Relaxed crystal structures

Ba3Bi2Se6 (C2/m), relaxed in r2SCAN+rVV10:
{"group": "C2/m", "cell": {"a": 14.861, "b": 4.388, "c": 22.179, "beta": 92.66}, "sites": [["Ba", "4i", 0.0943, 0, 0.3674], ["Ba", "4i", 0.1573, 0, 0.7623], ["Ba", "4i", 0.3656, 0, 0.0455], ["Bi", "4i", 0.1001, 0, 0.1372], ["Bi", "4i", 0.3663, 0, 0.4498], ["Se", "2a", 0, 0, 0], ["Se", "2c", 0, 0, 0.5], ["Se", "4i", 0.1896, 0, 0.2462], ["Se", "4i", 0.256, 0, 0.5797], ["Se", "4i", 0.275, 0, 0.9042], ["Se", "4i", 0.4383, 0, 0.34], ["Se", "4i", 0.4789, 0, 0.1719]]}

Cs3BiTe3 (P213), relaxed in r2SCAN+rVV10:
{"group": "P2_13", "cell": {"a": 11.122}, "sites": [["Bi", "4a", 0.2823, 0.2823, 0.2823], ["Cs", "4a", 0.0665, 0.0665, 0.0665], ["Cs", "4a", 0.5785, 0.5785, 0.5785], ["Cs", "4a", 0.8182, 0.8182, 0.8182], ["Te", "12b", 0.0377, 0.2508, 0.3643]]}

Cs2Se2 (Immm), relaxed in r2SCAN+rVV10:
{"group": "Immm", "cell": {"a": 5.307, "b": 9.388, "c": 7.551}, "sites": [["Cs", "4g", 0, 0.2716, 0], ["Se", "4i", 0, 0, 0.3417]]}

Cs2YBiS4 (P2/c), relaxed in r2SCAN+rVV10:
{"group": "P2/c", "cell": {"a": 8.363, "b": 8.249, "c": 7.116, "beta": 106.62}, "sites": [["Bi", "2e", 0, 0.1282, 0.25], ["Y", "2e", 0, 0.6244, 0.25], ["Cs", "2f", 0.5, 0.3751, 0.25], ["Cs", "2f", 0.5, 0.8763, 0.25], ["S", "4g", 0.1882, 0.1314, 0.9747], ["S", "4g", 0.1852, 0.6196, 0.9826]]}

Rb2BiInS4 (P2/c), relaxed in r2SCAN+rVV10:
{"group": "P2/c", "cell": {"a": 7.973, "b": 8.096, "c": 6.943, "beta": 107.15}, "sites": [["Bi", "2e", 0, 0.1286, 0.25], ["In", "2e", 0, 0.6214, 0.25], ["Rb", "2f", 0.5, 0.3787, 0.25], ["Rb", "2f", 0.5, 0.8774, 0.25], ["S", "4g", 0.1988, 0.1397, 0.9737], ["S", "4g", 0.1895, 0.6153, 0.9895]]}

Cs3BiS4 (Pnma), relaxed in r2SCAN+rVV10:
{"group": "Pnma", "cell": {"a": 9.921, "b": 11.613, "c": 10.173}, "sites": [["Cs", "8d", 0.0514, 0.959, 0.3011], ["Cs", "4c", 0.1487, 0.25, 0.0867], ["Bi", "4c", 0.228, 0.25, 0.5211], ["S", "8d", 0.349, 0.0742, 0.4626], ["S", "4c", 1.0039, 0.25, 0.4174], ["S", "4c", 0.1953, 0.25, 0.7594]]}

Cs3BiS4 (Pnma), relaxed in r2SCAN+rVV10:
{"group": "Pnma", "cell": {"a": 8.724, "b": 12.193, "c": 10.487}, "sites": [["Cs", "8d", 0.0272, 0.9594, 0.3213], ["Cs", "4c", 0.2074, 0.25, 0.1036], ["Bi", "4c", 0.3282, 0.25, 0.5521], ["S", "8d", 0.3845, 0.0198, 0.4842], ["S", "4c", 0.0873, 0.25, 0.423], ["S", "4c", 0.213, 0.25, 0.7701]]}

Cs3BiS3 (P213), relaxed in r2SCAN+rVV10:
{"group": "P2_13", "cell": {"a": 10.22}, "sites": [["Bi", "4a", 0.2823, 0.2823, 0.2823], ["Cs", "4a", 0.0602, 0.0602, 0.0602], ["Cs", "4a", 0.5704, 0.5704, 0.5704], ["Cs", "4a", 0.816, 0.816, 0.816], ["S", "12b", 0.0463, 0.2542, 0.3543]]}
